Relaxed point defects in HfZrO4 (P21/c)

Each is one defect in a periodic cell, named by the atoms that it adds and removes. Nearby atoms may have rearranged, and its site needn't be the most stable one. Unless it was free, the lattice is the bulk crystal's, which may come from another functional.

In in place of one Hf atom (Hf11InO48Zr12, charge -1), loosely relaxed in r2SCAN:
72
Lattice="0 -9.7062 0 8.0763 -4.8531 -5.3796 9.4262 0 5.397" pbc="T T T"
O 6.86 -11.175 -4.545
O 6.826 -6.357 -4.527
O 11.117 -13.051 -3.495
O 8.18 -8.754 -3.527
O 5.271 -8.217 -3.489
O 11.13 -8.226 -3.491
O 5.288 -3.355 -3.501
O 8.2 -13.573 -3.444
Hf 6.966 -12.138 -2.694
Zr 4.035 -9.705 -2.688
Zr 9.875 -9.703 -2.685
Hf 6.953 -7.276 -2.695
Hf 12.791 -7.279 -2.677
Zr 9.861 -4.849 -2.699
O 8.625 -11.181 -1.87
O 5.723 -10.658 -1.852
O 8.63 -6.358 -1.879
O 11.561 -10.662 -1.848
O 5.737 -5.809 -1.843
O 11.576 -5.808 -1.841
O 15.758 -13.597 -0.838
O 12.876 -13.07 -0.83
O 4.166 -8.772 -0.799
O 10.001 -8.772 -0.797
O 15.828 -8.782 -0.793
O 7.064 -8.242 -0.832
O 12.896 -8.244 -0.834
O 4.163 -3.924 -0.813
O 9.992 -3.921 -0.796
O 7.049 -3.366 -0.82
Zr 8.754 -12.13 0.004
Zr 14.598 -12.141 0.003
Hf 5.839 -9.712 0.004
Hf 11.679 -9.71 0.007
Zr 2.907 -7.286 -0.007
Zr 8.754 -7.279 0.004
Zr 14.601 -7.269 0.018
Hf 0.002 -4.851 -0.002
Hf 5.828 -4.845 0.003
Hf 11.667 -4.843 0.004
Zr 2.909 -2.412 0.009
O 10.457 -11.189 0.832
O 7.514 -10.633 0.807
O 13.344 -10.63 0.824
O 4.611 -6.311 0.845
O 10.442 -6.314 0.843
O 1.679 -5.774 0.804
O 7.506 -5.784 0.809
O 13.34 -5.783 0.809
O 4.632 -1.486 0.841
O 1.749 -0.957 0.85
O 5.931 -8.748 1.85
O 11.77 -8.745 1.853
O 8.877 -8.197 1.891
O 5.947 -3.894 1.859
O 11.783 -3.9 1.862
O 8.881 -3.375 1.88
Zr 7.647 -9.707 2.712
Hf 4.716 -7.279 2.688
Hf 10.554 -7.28 2.707
Zr 7.633 -4.852 2.698
Zr 13.471 -4.85 2.7
Hf 10.542 -2.416 2.704
O 12.219 -11.2 3.512
O 6.377 -6.33 3.501
O 12.235 -6.337 3.5
O 9.328 -5.801 3.539
O 6.389 -1.504 3.505
O 9.306 -0.985 3.455
O 10.681 -8.199 4.537
O 10.648 -3.381 4.555
In 9.428 -9.704 5.394

In in place of one Hf atom (Hf11InO48Zr12, charge +1), loosely relaxed in r2SCAN:
72
Lattice="0 -9.7062 0 8.0763 -4.8531 -5.3796 9.4262 0 5.397" pbc="T T T"
Hf 8.066 -9.701 -5.368
O 6.903 -11.216 -4.529
O 7.162 -5.516 -3.884
O 11.051 -13.049 -3.511
O 8.166 -8.685 -3.546
O 11.111 -8.213 -3.518
O 5.359 -8.09 -3.535
O 7.889 -4.276 -3.39
Hf 12.756 -12.144 -2.666
Zr 9.865 -9.698 -2.691
Zr 9.964 -4.96 -2.696
Zr 4.104 -4.89 -2.713
Hf 6.84 -12.093 -2.644
Hf 6.992 -7.267 -2.56
O 8.622 -11.29 -1.98
O 5.712 -10.629 -1.87
O 11.607 -5.811 -1.856
O 11.526 -10.682 -1.849
O 8.712 -6.395 -1.807
O 5.686 -5.877 -1.735
O 12.79 -8.284 -0.913
O 1.306 -8.151 -0.867
O 15.806 -13.627 -0.839
O 12.889 -13.065 -0.806
O 9.956 -8.836 -0.776
O 4.195 -8.724 -0.83
O 15.828 -8.727 -0.776
O 7.075 -8.229 -0.807
O 4.178 -3.916 -0.835
O 10.013 -3.934 -0.836
O 7.026 -3.364 -0.815
Zr 14.335 -7.45 -0.065
Zr 2.9 -2.449 -0.058
Zr 14.637 -12.153 -0.026
Hf 11.619 -9.792 0.019
Hf 5.823 -9.693 0.017
Zr 2.954 -7.218 -0.012
Hf 5.823 -4.852 0.035
Hf 11.679 -4.824 0.019
Zr 8.742 -2.456 -0.032
Zr 8.787 -7.296 0.068
O 10.462 -11.24 0.825
O 7.516 -10.629 0.777
O 13.4 -10.554 0.793
O 10.46 -6.313 0.84
O 7.503 -5.798 0.824
O 13.387 -5.797 0.776
O 1.684 -5.735 0.79
O 4.62 -1.481 0.788
O 1.77 -0.934 0.798
O 4.608 -6.298 0.901
O 11.801 -8.702 1.812
O 8.884 -3.418 1.829
O 5.897 -8.78 1.864
O 8.902 -8.219 1.943
O 5.955 -3.886 1.87
O 11.799 -3.943 1.868
O 14.66 -3.322 1.89
Hf 4.716 -2.419 2.591
Zr 7.61 -9.729 2.707
Zr 13.433 -9.656 2.692
Hf 10.57 -7.229 2.708
Zr 7.638 -4.866 2.689
Hf 10.541 -2.494 2.667
O 9.254 -1.084 3.419
O 12.196 -11.161 3.468
O 6.364 -6.339 3.491
O 12.243 -6.312 3.487
O 9.318 -5.787 3.55
O 6.359 -1.541 3.526
O 10.643 -3.382 4.542
In 9.601 -9.716 5.15

Ca in place of one Hf atom (CaHf11O48Zr12), loosely relaxed in r2SCAN:
72
Lattice="0 -9.7062 0 8.0763 -4.8531 -5.3796 9.4262 0 5.397" pbc="T T T"
Hf 8.063 -9.694 -5.362
O 6.907 -11.22 -4.538
O 7.135 -5.539 -3.765
O 11.037 -13.028 -3.507
O 8.163 -8.687 -3.536
O 11.145 -8.256 -3.519
O 5.358 -8.087 -3.535
O 7.875 -4.312 -3.354
Hf 6.848 -12.105 -2.655
Hf 12.752 -12.149 -2.677
Zr 9.87 -9.699 -2.693
Zr 4.118 -4.888 -2.713
Zr 9.95 -4.949 -2.684
Hf 6.988 -7.261 -2.544
O 8.631 -11.305 -1.997
O 5.712 -10.636 -1.888
O 11.522 -10.681 -1.847
O 8.719 -6.401 -1.788
O 11.614 -5.807 -1.846
O 5.652 -5.91 -1.686
O 15.712 -13.611 -0.907
O 12.79 -8.284 -0.911
O 1.354 -8.087 -0.888
O 12.865 -13.046 -0.804
O 9.958 -8.838 -0.776
O 4.2 -8.721 -0.835
O 15.828 -8.719 -0.775
O 7.081 -8.231 -0.792
O 4.191 -3.908 -0.847
O 10.019 -3.926 -0.813
O 7.023 -3.368 -0.82
Zr 14.331 -7.444 -0.068
Zr 14.635 -12.165 -0.048
Hf 11.624 -9.794 0.016
Hf 5.828 -9.697 0.011
Zr 2.947 -7.215 -0.028
Hf 5.811 -4.847 0.049
Hf 11.675 -4.815 0.026
Zr 8.734 -2.457 -0.037
Zr 2.905 -2.448 -0.05
Zr 8.793 -7.293 0.073
O 7.517 -10.63 0.737
O 10.474 -11.254 0.8
O 13.396 -10.549 0.798
O 10.464 -6.304 0.836
O 7.498 -5.798 0.826
O 13.396 -5.79 0.771
O 1.687 -5.717 0.781
O 4.658 -1.51 0.776
O 4.602 -6.273 0.921
O 1.897 -0.999 0.915
O 5.864 -8.779 1.84
O 11.8 -8.699 1.809
O 8.894 -3.445 1.806
O 8.9 -8.203 1.939
O 5.965 -3.876 1.88
O 11.815 -3.936 1.872
O 14.669 -3.321 1.877
Hf 4.712 -2.408 2.596
Zr 7.618 -9.73 2.702
Zr 13.433 -9.655 2.688
Hf 10.573 -7.228 2.72
Zr 7.636 -4.866 2.686
Hf 10.527 -2.482 2.66
O 9.207 -1.105 3.274
O 12.178 -11.144 3.481
O 6.349 -6.319 3.486
O 12.253 -6.283 3.467
O 6.355 -1.547 3.524
O 9.318 -5.777 3.554
O 10.626 -3.357 4.548
Ca 9.603 -9.77 5.18

Ca in place of one Hf atom (CaHf11O48Zr12, charge +2, atomic moments summing to 1.7 μB), loosely relaxed in r2SCAN:
72
Lattice="0 -9.7062 0 8.0763 -4.8531 -5.3796 9.4262 0 5.397" pbc="T T T"
Ca 8.437 -4.995 -5.133
O 6.809 -6.444 -4.502
O 11.072 -12.986 -3.464
O 8.171 -8.779 -3.518
O 11.18 -8.321 -3.513
O 5.219 -8.233 -3.477
O 8.302 -13.553 -3.247
Hf 6.983 -12.173 -2.706
Hf 12.742 -12.071 -2.682
Zr 9.848 -9.722 -2.703
Hf 6.944 -7.321 -2.697
Hf 12.779 -7.309 -2.669
Zr 4.185 -4.956 -2.706
Zr 9.933 -4.806 -2.529
O 5.593 -10.706 -1.993
O 8.619 -6.343 -1.876
O 8.591 -11.154 -1.839
O 11.526 -10.694 -1.78
O 5.783 -5.84 -1.784
O 11.632 -5.831 -1.777
O 13.048 -13.175 -0.873
O 4.197 -3.917 -0.882
O 4.134 -8.758 -0.822
O 15.774 -8.846 -0.781
O 9.962 -8.744 -0.83
O 7.068 -8.288 -0.842
O 12.887 -8.27 -0.839
O 7.041 -3.323 -0.784
O 10.104 -3.856 -0.663
Hf 5.774 -9.778 -0.223
Zr 8.76 -12.121 0.023
Hf 17.482 -9.695 0.018
Hf 11.578 -9.625 -0.001
Zr 14.635 -7.287 0.006
Zr 2.899 -7.224 -0.02
Zr 8.732 -7.248 -0.003
Hf 11.757 -4.921 0.025
Hf 5.834 -4.811 0.037
Zr 2.953 -2.484 0.002
Zr 14.464 -11.971 0.098
O 7.451 -10.609 0.738
O 16.303 -11.243 0.794
O 13.245 -10.645 0.841
O 10.438 -6.306 0.836
O 13.372 -5.842 0.826
O 1.665 -5.748 0.783
O 7.52 -5.746 0.793
O 4.711 -1.57 0.785
O 4.595 -6.239 0.89
O 10.389 -11.102 0.954
O 2.111 -1.049 1.15
O 5.682 -8.714 1.634
O 11.7 -8.696 1.821
O 14.802 -3.452 1.772
O 8.759 -8.165 1.914
O 5.963 -3.904 1.903
O 11.896 -3.88 1.86
O 8.866 -3.288 1.965
Zr 7.259 -9.572 2.403
Hf 10.684 -2.581 2.618
Zr 13.316 -9.601 2.714
Hf 10.515 -7.247 2.728
Zr 7.651 -4.863 2.692
O 6.478 -6.464 3.483
O 12.248 -6.309 3.465
O 9.366 -5.739 3.526
O 6.37 -1.454 3.467
O 12.054 -11.096 3.579
O 8.905 -10.27 3.641
O 8.148 -9.314 4.296
O 10.743 -8.14 4.512
O 10.574 -3.294 4.569

Ca in place of one Hf atom (CaHf11O48Zr12, charge +1, atomic moments summing to 0.9 μB), loosely relaxed in r2SCAN:
72
Lattice="0 -9.7062 0 8.0763 -4.8531 -5.3796 9.4262 0 5.397" pbc="T T T"
O 6.916 -11.224 -4.552
O 8.171 -8.698 -3.552
O 7.038 -5.392 -3.631
O 11.044 -13.055 -3.513
O 11.147 -8.253 -3.519
O 5.367 -8.093 -3.531
O 7.86 -4.303 -3.273
Hf 12.761 -12.144 -2.687
Zr 9.889 -9.704 -2.696
Zr 10.014 -4.994 -2.67
Hf 6.821 -12.009 -2.647
Hf 7.013 -7.368 -2.508
O 8.626 -11.279 -1.986
O 11.529 -10.684 -1.863
O 5.702 -10.589 -1.875
O 8.711 -6.424 -1.811
O 5.704 -5.903 -1.762
O 11.642 -5.826 -1.832
O 15.694 -13.629 -0.894
O 12.796 -8.3 -0.929
O 1.352 -8.099 -0.894
O 7.024 -3.388 -0.873
O 12.858 -13.035 -0.813
O 9.966 -8.835 -0.783
O 4.198 -8.712 -0.831
O 15.833 -8.726 -0.779
O 7.088 -8.254 -0.767
O 4.193 -3.915 -0.84
O 10.013 -3.948 -0.823
Zr 14.625 -12.156 -0.051
Zr 14.326 -7.463 -0.061
Hf 11.627 -9.802 0.005
Hf 5.803 -9.699 0.042
Zr 2.943 -7.218 -0.024
Hf 5.827 -4.84 0.039
Hf 11.688 -4.81 0.024
Zr 2.888 -2.452 -0.041
Zr 8.743 -2.46 -0.045
Zr 8.822 -7.288 0.081
O 7.487 -10.664 0.746
O 10.465 -11.256 0.79
O 13.395 -10.544 0.804
O 10.476 -6.301 0.837
O 7.51 -5.794 0.81
O 13.41 -5.782 0.774
O 1.692 -5.726 0.782
O 4.619 -1.495 0.782
O 4.629 -6.291 0.878
O 1.802 -1.034 0.925
O 11.798 -8.692 1.789
O 5.979 -3.875 1.845
O 8.895 -3.439 1.805
O 5.871 -8.781 1.857
O 8.906 -8.208 1.937
O 11.813 -3.923 1.863
O 14.669 -3.286 1.891
Hf 4.731 -2.429 2.584
Zr 7.617 -9.738 2.703
Zr 13.404 -9.638 2.697
Hf 10.582 -7.228 2.716
Zr 7.649 -4.869 2.68
Zr 13.504 -4.841 2.674
Hf 10.519 -2.469 2.66
O 9.213 -1.098 3.299
O 12.174 -11.141 3.49
O 6.351 -6.314 3.478
O 12.273 -6.288 3.468
O 9.324 -5.782 3.541
O 6.362 -1.567 3.529
O 10.634 -3.375 4.529
Ca 9.582 -9.742 5.179
Hf 9.427 -4.849 5.392

Ca in place of one Hf atom (CaHf23O96Zr24, charge -2), loosely relaxed in r2SCAN:
144
Lattice="4.4843 4.8531 -10.7708 -11.6684 4.8531 -0.0116 7.184 4.8531 10.7824" pbc="T T T"
O -2.526 8.199 -9.943
O -5.349 8.711 -9.84
O 1.707 6.338 -8.892
O 4.651 5.869 -8.71
Hf -2.47 7.28 -8.08
Hf 3.384 7.271 -8.073
Zr -5.402 9.707 -8.089
O -6.642 8.184 -7.261
O -0.787 8.205 -7.275
O 2.142 3.895 -7.222
O -3.665 8.728 -7.209
O 0.569 5.793 -6.206
O -2.356 6.308 -6.23
O 3.446 6.368 -6.179
O -5.252 10.646 -6.152
Hf -3.592 4.853 -5.391
Hf 2.244 4.87 -5.387
Zr -6.521 7.277 -5.399
Zr -0.674 7.276 -5.392
Zr 5.173 7.288 -5.376
Hf -3.594 9.699 -5.392
O 1.016 3.408 -4.57
O -1.921 3.923 -4.581
O 3.92 3.934 -4.585
O -1.919 8.752 -4.58
O 3.917 8.781 -4.572
O -4.825 8.232 -4.546
O 1.017 8.232 -4.544
O 6.853 8.253 -4.534
O -3.489 5.82 -3.548
O 2.341 5.814 -3.524
O -6.396 6.346 -3.499
O -0.555 6.35 -3.501
O 5.276 6.366 -3.488
O 2.353 10.649 -3.536
O -3.486 10.661 -3.53
O -0.54 11.144 -3.538
Hf 1.138 2.44 -2.689
Zr -7.646 4.86 -2.688
Zr -1.806 4.853 -2.694
Zr 4.048 4.864 -2.695
Hf -4.722 7.277 -2.704
Hf 1.118 7.278 -2.69
Hf 6.959 7.286 -2.675
Zr -1.8 9.703 -2.706
Zr 4.031 9.712 -2.688
O -3.08 3.41 -1.891
O 2.83 3.399 -1.91
O -5.956 3.9 -1.871
O -0.108 3.916 -1.866
O -3.039 8.197 -1.894
O 2.792 8.205 -1.883
O 8.615 8.199 -1.878
O -5.932 8.75 -1.861
O -0.104 8.744 -1.847
O 5.731 8.755 -1.842
O 1.317 1.575 -0.896
O -4.603 6.316 -0.851
O -7.49 5.785 -0.808
O -1.668 5.786 -0.804
O 4.158 5.791 -0.798
O 1.226 6.323 -0.837
O 7.036 6.312 -0.843
O -1.687 10.615 -0.817
O 4.15 10.62 -0.808
O 1.206 11.187 -0.835
Ca 0 0 0
Zr -2.901 2.407 -0.018
Zr 2.907 2.421 -0.009
Hf -5.823 4.833 -0.006
Hf 0.006 4.843 0
Hf 5.834 4.853 0.006
Zr -2.92 7.278 -0.006
Zr 2.919 7.281 0.005
Hf -0.006 9.716 0
Hf 5.823 9.726 0.005
Zr -2.907 12.138 0.009
Zr 2.901 12.152 0.018
O -1.206 3.372 0.834
O -4.15 3.939 0.808
O 1.687 3.944 0.816
O -7.036 8.247 0.842
O -1.226 8.236 0.837
O -4.158 8.769 0.798
O 1.668 8.773 0.803
O 7.49 8.774 0.808
O 4.603 8.243 0.851
O -1.317 12.984 0.896
O -5.731 5.805 1.842
O 0.104 5.815 1.846
O 5.932 5.809 1.86
O -8.615 6.36 1.878
O -2.793 6.354 1.883
O 3.039 6.362 1.893
O 0.108 10.643 1.866
O 5.955 10.659 1.871
O 3.079 11.149 1.89
O -2.83 11.16 1.91
Zr -4.032 4.847 2.687
Zr 1.8 4.856 2.705
Hf -6.959 7.274 2.675
Hf -1.118 7.281 2.689
Hf 4.722 7.282 2.703
Zr -4.048 9.695 2.695
Zr 1.806 9.706 2.693
Zr 7.646 9.699 2.688
Hf -1.139 12.119 2.688
O 0.54 3.415 3.538
O -2.353 3.91 3.536
O 3.486 3.898 3.529
O -5.276 8.193 3.488
O 0.555 8.209 3.501
O 6.396 8.214 3.499
O -2.342 8.745 3.523
O 3.489 8.739 3.548
O -6.854 6.307 4.533
O -1.017 6.327 4.543
O 4.824 6.328 4.545
O -3.918 5.778 4.571
O 1.919 5.807 4.579
O -3.92 10.625 4.584
O 1.921 10.636 4.581
O -1.016 11.151 4.57
Hf -2.242 4.853 5.385
Hf 3.594 4.86 5.391
Zr -5.173 7.271 5.376
Zr 0.674 7.283 5.392
Zr 6.52 7.283 5.399
Hf -2.244 9.689 5.387
O 5.252 3.913 6.152
O -3.446 8.192 6.179
O 2.356 8.252 6.229
O -0.569 8.767 6.206
O 3.665 5.831 7.209
O -2.142 10.664 7.222
O 0.786 6.354 7.274
O 6.642 6.375 7.261
Zr 5.402 4.852 8.089
Hf -3.384 7.288 8.073
Hf 2.47 7.279 8.08
O -4.651 8.69 8.71
O -1.707 8.222 8.892
O 5.349 5.848 9.84
O 2.525 6.36 9.943

Rh in place of one Zr atom (Hf12O48RhZr11, charge -1), relaxed in r2SCAN:
72
Lattice="0 -9.7062 0 8.0763 -4.8531 -5.3796 9.4262 0 5.397" pbc="T T T"
Hf 8.114 -4.854 -5.315
O 6.857 -11.181 -4.54
O 6.849 -6.317 -4.548
O 8.193 -13.6 -3.503
O 11.1 -13.088 -3.475
O 8.182 -8.746 -3.533
O 5.29 -8.199 -3.498
O 11.128 -8.225 -3.498
O 5.28 -3.365 -3.497
Hf 6.972 -12.162 -2.687
Hf 12.761 -12.171 -2.678
Zr 4.063 -9.702 -2.688
Zr 9.872 -9.706 -2.684
Hf 6.984 -7.24 -2.691
Hf 12.773 -7.249 -2.683
Rh 9.874 -4.851 -2.685
O 8.617 -11.186 -1.871
O 5.742 -10.657 -1.851
O 8.647 -6.321 -1.896
O 5.718 -5.806 -1.851
O 11.552 -5.811 -1.866
O 11.564 -10.665 -1.836
O 15.845 -13.626 -0.779
O 12.897 -13.094 -0.821
O 4.173 -8.776 -0.803
O 10.003 -8.771 -0.798
O 15.821 -8.777 -0.79
O 7.08 -8.214 -0.845
O 12.889 -8.229 -0.83
O 4.147 -3.923 -0.807
O 9.972 -3.921 -0.82
O 7.036 -3.376 -0.821
Hf 11.631 -4.849 -0.054
Zr 14.6 -12.14 0.011
Hf 5.864 -9.704 0.005
Hf 11.671 -9.707 0.012
Zr 2.891 -7.328 0.041
Zr 14.573 -7.269 0.015
Zr 8.778 -7.23 -0.03
Hf 5.805 -4.853 0.005
Zr 8.762 -2.456 -0.011
Zr 2.907 -2.395 0.021
O 10.447 -11.179 0.849
O 7.523 -10.634 0.817
O 13.351 -10.633 0.818
O 1.666 -5.785 0.807
O 7.497 -5.781 0.813
O 13.327 -5.784 0.807
O 4.633 -1.475 0.831
O 1.698 -0.93 0.831
O 4.59 -6.343 0.855
O 10.451 -6.314 0.855
O 11.759 -3.895 1.849
O 5.952 -8.751 1.861
O 11.78 -8.747 1.865
O 8.88 -8.201 1.884
O 5.928 -3.9 1.86
O 8.872 -3.362 1.897
Zr 7.668 -9.701 2.709
Hf 10.548 -7.279 2.704
Zr 7.607 -4.854 2.698
Zr 13.428 -4.856 2.7
Hf 10.548 -2.425 2.704
O 12.224 -11.195 3.51
O 6.38 -6.358 3.506
O 12.216 -6.356 3.523
O 9.316 -5.811 3.542
O 6.389 -1.486 3.506
O 9.337 -0.956 3.557
O 10.644 -8.244 4.553
O 10.649 -3.378 4.558
Hf 9.424 -4.85 5.395

Rh in place of one Zr atom (Hf12O48RhZr11, charge -3, atomic moments summing to 2 μB), loosely relaxed in r2SCAN:
72
Lattice="0 -9.7062 0 8.0763 -4.8531 -5.3796 9.4262 0 5.397" pbc="T T T"
Hf 8.121 -4.854 -5.294
O 6.851 -6.341 -4.543
O 8.005 -13.502 -3.632
O 11.17 -12.987 -3.518
O 8.186 -8.752 -3.538
O 5.278 -8.233 -3.507
O 11.138 -8.247 -3.495
Hf 6.952 -12.139 -2.697
Zr 4.056 -9.719 -2.689
Zr 9.873 -9.705 -2.684
Hf 6.974 -7.263 -2.674
Hf 12.793 -7.271 -2.673
Rh 9.872 -4.851 -2.686
O 8.607 -11.163 -1.874
O 8.576 -6.423 -1.852
O 5.723 -5.81 -1.871
O 11.56 -10.659 -1.831
O 5.718 -10.638 -1.829
O 11.741 -5.908 -1.738
O 15.809 -13.629 -0.797
O 12.895 -13.069 -0.827
O 4.149 -8.781 -0.806
O 10.009 -8.775 -0.8
O 15.84 -8.766 -0.79
O 12.94 -8.291 -0.829
O 7.038 -8.249 -0.82
O 4.168 -3.938 -0.813
O 7.037 -3.36 -0.83
O 10.014 -3.833 -0.607
Hf 11.625 -4.85 -0.076
Zr 14.594 -12.147 -0.001
Hf 5.841 -9.699 0.033
Hf 11.674 -9.708 0.02
Zr 14.578 -7.262 0.029
Zr 8.774 -7.232 -0.043
Hf 5.828 -4.858 -0.023
Zr 2.909 -2.405 0.023
Zr 8.762 -2.447 -0.012
Zr 2.895 -7.325 0.054
O 1.656 -1.018 0.616
O 7.502 -10.619 0.823
O 13.332 -10.644 0.818
O 4.632 -6.308 0.829
O 1.66 -5.782 0.81
O 7.52 -5.777 0.816
O 13.362 -5.781 0.825
O 4.633 -1.49 0.841
O 10.434 -11.129 0.88
O 16.233 -11.119 0.856
O 10.453 -6.325 0.862
O 5.951 -3.92 1.839
O 5.948 -8.747 1.881
O 11.783 -8.738 1.865
O 8.885 -8.217 1.9
O 11.76 -3.895 1.869
O 8.844 -3.328 1.935
O 14.647 -3.31 1.912
Zr 7.684 -9.717 2.713
Hf 4.696 -7.294 2.684
Hf 10.548 -7.278 2.704
Zr 7.613 -4.838 2.699
Zr 13.413 -4.84 2.695
Hf 10.548 -2.426 2.703
O 12.251 -11.23 3.472
O 6.392 -6.325 3.517
O 12.211 -6.339 3.507
O 9.312 -5.819 3.542
O 6.448 -1.54 3.495
O 9.337 -0.956 3.537
O 10.642 -8.232 4.545
O 10.663 -3.428 4.526
Hf 9.421 -4.848 5.387

Rh in place of one Zr atom (Hf12O48RhZr11, charge -2, atomic moments summing to 1 μB), loosely relaxed in r2SCAN:
72
Lattice="0 -9.7062 0 8.0763 -4.8531 -5.3796 9.4262 0 5.397" pbc="T T T"
Hf 8.101 -4.847 -5.312
O 6.854 -6.337 -4.556
O 7.987 -13.491 -3.658
O 11.115 -13.054 -3.491
O 8.18 -8.74 -3.532
O 5.281 -8.208 -3.502
O 11.128 -8.228 -3.497
Hf 12.755 -12.162 -2.69
Hf 6.935 -12.134 -2.696
Zr 4.047 -9.696 -2.692
Zr 9.865 -9.7 -2.688
Hf 6.975 -7.239 -2.687
Rh 9.866 -4.848 -2.69
O 8.602 -11.174 -1.881
O 8.615 -6.347 -1.886
O 5.712 -5.799 -1.867
O 11.55 -10.662 -1.845
O 5.71 -10.629 -1.839
O 11.743 -5.911 -1.719
O 15.808 -13.624 -0.804
O 12.876 -13.064 -0.822
O 4.155 -8.765 -0.803
O 10.005 -8.765 -0.803
O 15.831 -8.762 -0.806
O 12.939 -8.295 -0.836
O 7.061 -8.219 -0.837
O 4.144 -3.919 -0.797
O 9.974 -3.909 -0.793
O 7.027 -3.369 -0.837
Hf 11.628 -4.848 -0.067
Zr 14.59 -12.141 0.006
Hf 5.847 -9.692 0.013
Hf 11.674 -9.71 0.005
Hf 17.483 -9.692 0.014
Zr 2.875 -7.328 0.047
Zr 14.566 -7.261 0.013
Zr 8.779 -7.22 -0.045
Hf 5.807 -4.856 -0.011
Zr 8.762 -2.464 -0.028
Zr 2.893 -2.379 0.03
O 10.437 -11.174 0.844
O 7.511 -10.63 0.8
O 13.325 -10.639 0.826
O 4.594 -6.329 0.84
O 1.648 -5.783 0.806
O 7.499 -5.783 0.805
O 13.348 -5.777 0.825
O 4.627 -1.473 0.839
O 1.68 -0.933 0.793
O 16.217 -11.106 0.856
O 10.435 -6.302 0.865
O 11.771 -8.734 1.85
O 5.945 -3.92 1.842
O 5.942 -8.75 1.868
O 8.876 -8.203 1.879
O 11.747 -3.893 1.869
O 8.866 -3.359 1.89
O 14.633 -3.311 1.912
Zr 7.672 -9.712 2.698
Hf 10.541 -7.274 2.7
Zr 7.608 -4.852 2.695
Zr 13.408 -4.836 2.702
Hf 4.719 -2.415 2.698
Hf 10.541 -2.421 2.7
O 12.214 -11.19 3.509
O 6.373 -6.34 3.504
O 12.205 -6.345 3.52
O 9.31 -5.814 3.55
O 6.447 -1.531 3.487
O 9.333 -0.949 3.529
O 10.646 -8.247 4.535
O 10.643 -3.375 4.556

Rh in place of one Zr atom (Hf24O96RhZr23, charge +1, atomic moments summing to 1.9 μB), relaxed in r2SCAN:
144
Lattice="4.4843 4.8531 -10.7708 -11.6684 4.8531 -0.0116 7.184 4.8531 10.7824" pbc="T T T"
Hf -7.175 9.701 -10.768
O -2.561 8.226 -9.948
O -5.479 8.803 -9.88
O 4.665 5.781 -8.854
O 1.716 6.327 -8.89
Hf -2.471 7.275 -8.101
Hf 3.363 7.284 -8.06
Rh -5.389 9.706 -8.087
O -0.825 8.233 -7.272
O -6.547 8.322 -7.343
O -3.773 8.778 -7.308
O 2.155 3.903 -7.239
O -5.297 10.608 -6.294
O 0.557 5.783 -6.199
O 3.452 6.332 -6.214
O -2.392 6.351 -6.234
Hf -3.596 4.857 -5.391
Hf 2.234 4.856 -5.381
Zr -6.489 7.289 -5.376
Zr -0.681 7.282 -5.391
Zr 5.145 7.283 -5.395
Hf -3.601 9.71 -5.407
Hf 2.239 9.708 -5.383
O -1.917 3.929 -4.59
O 3.917 3.924 -4.587
O -4.812 8.249 -4.557
O 6.854 8.21 -4.556
O -1.933 8.782 -4.6
O 3.917 8.771 -4.578
O 1.013 3.379 -4.545
O 1.011 8.238 -4.546
O -3.497 10.659 -3.559
O -3.49 5.812 -3.536
O 2.342 5.801 -3.524
O 5.287 6.325 -3.517
O -6.384 6.366 -3.522
O -0.561 6.356 -3.501
O 2.347 10.667 -3.528
O -0.549 11.213 -3.498
Hf 1.109 2.422 -2.702
Zr -7.628 4.854 -2.701
Zr -1.796 4.853 -2.695
Zr 4.036 4.852 -2.69
Hf -4.701 7.284 -2.688
Hf 1.117 7.28 -2.691
Hf 6.946 7.27 -2.694
Zr -1.795 9.709 -2.706
Zr 4.038 9.706 -2.69
O -3.031 3.35 -1.89
O 2.793 3.34 -1.868
O -5.934 3.904 -1.867
O -0.101 3.895 -1.855
O -3.034 8.216 -1.889
O 2.796 8.209 -1.886
O 8.625 8.198 -1.882
O -5.946 8.739 -1.852
O 5.729 8.745 -1.852
O -0.102 8.76 -1.855
O 1.22 1.457 -0.834
O -7.509 5.782 -0.804
O -1.675 5.777 -0.801
O 4.156 5.774 -0.802
O -4.605 6.326 -0.846
O 1.225 6.319 -0.839
O 7.051 6.308 -0.835
O -1.678 10.639 -0.814
O 4.159 10.641 -0.801
O 1.222 11.202 -0.823
Zr -2.911 2.424 0
Zr 2.897 2.416 -0.014
Hf -5.826 4.85 -0.01
Hf 0.004 4.849 0
Zr -2.908 7.281 0.002
Zr 2.915 7.282 0.001
Zr 8.737 7.269 -0.002
Hf -5.848 9.689 0.003
Hf -0.001 9.712 -0.001
Hf 5.837 9.704 0.003
Zr 2.931 12.128 0.015
O -1.2 3.355 0.843
O -4.15 3.922 0.807
O 1.675 3.904 0.82
O -1.225 8.245 0.844
O 4.609 8.236 0.844
O -4.166 8.771 0.806
O 1.671 8.777 0.804
O 7.508 8.769 0.812
O -1.22 13.096 0.833
O -7.095 8.195 0.856
O -5.747 5.803 1.848
O 0.101 5.809 1.851
O 5.936 5.802 1.858
O -8.714 6.236 1.94
O 3.038 6.347 1.889
O -2.801 6.354 1.889
O 0.116 10.683 1.855
O 5.944 10.668 1.86
O -2.779 11.21 1.89
O 3.051 11.188 1.882
Zr -4.042 4.858 2.691
Zr 1.793 4.86 2.699
Hf -6.953 7.266 2.713
Hf -1.12 7.279 2.695
Hf 4.711 7.28 2.696
Zr -4.038 9.706 2.69
Zr 1.799 9.7 2.693
Zr 7.634 9.7 2.7
Hf -1.123 12.145 2.666
O 0.541 3.371 3.509
O -2.353 3.89 3.531
O 3.475 3.876 3.537
O -5.298 8.201 3.489
O 0.554 8.212 3.502
O 6.393 8.204 3.503
O -2.344 8.758 3.533
O 3.49 8.75 3.541
O -6.857 6.316 4.547
O -1.018 6.323 4.548
O 4.817 6.313 4.548
O -0.981 11.218 4.524
O -3.917 5.788 4.58
O 1.921 5.782 4.588
O -3.91 10.641 4.573
O 1.916 10.655 4.572
Hf 3.593 4.846 5.392
Zr -5.145 7.289 5.393
Zr 0.677 7.278 5.39
Zr 6.5 7.277 5.39
Hf -2.229 9.723 5.377
O 5.27 3.919 6.205
O 2.367 8.239 6.231
O -3.459 8.251 6.226
O -0.564 8.785 6.193
O 3.694 5.798 7.247
O -2.13 10.673 7.232
O 0.796 6.35 7.277
O 6.626 6.343 7.281
Zr 5.387 4.85 8.097
Hf -3.354 7.289 8.085
Hf 2.475 7.278 8.083
O -1.695 8.234 8.908
O -4.579 8.753 8.938
O 2.581 6.321 9.938
O 5.525 5.777 9.991
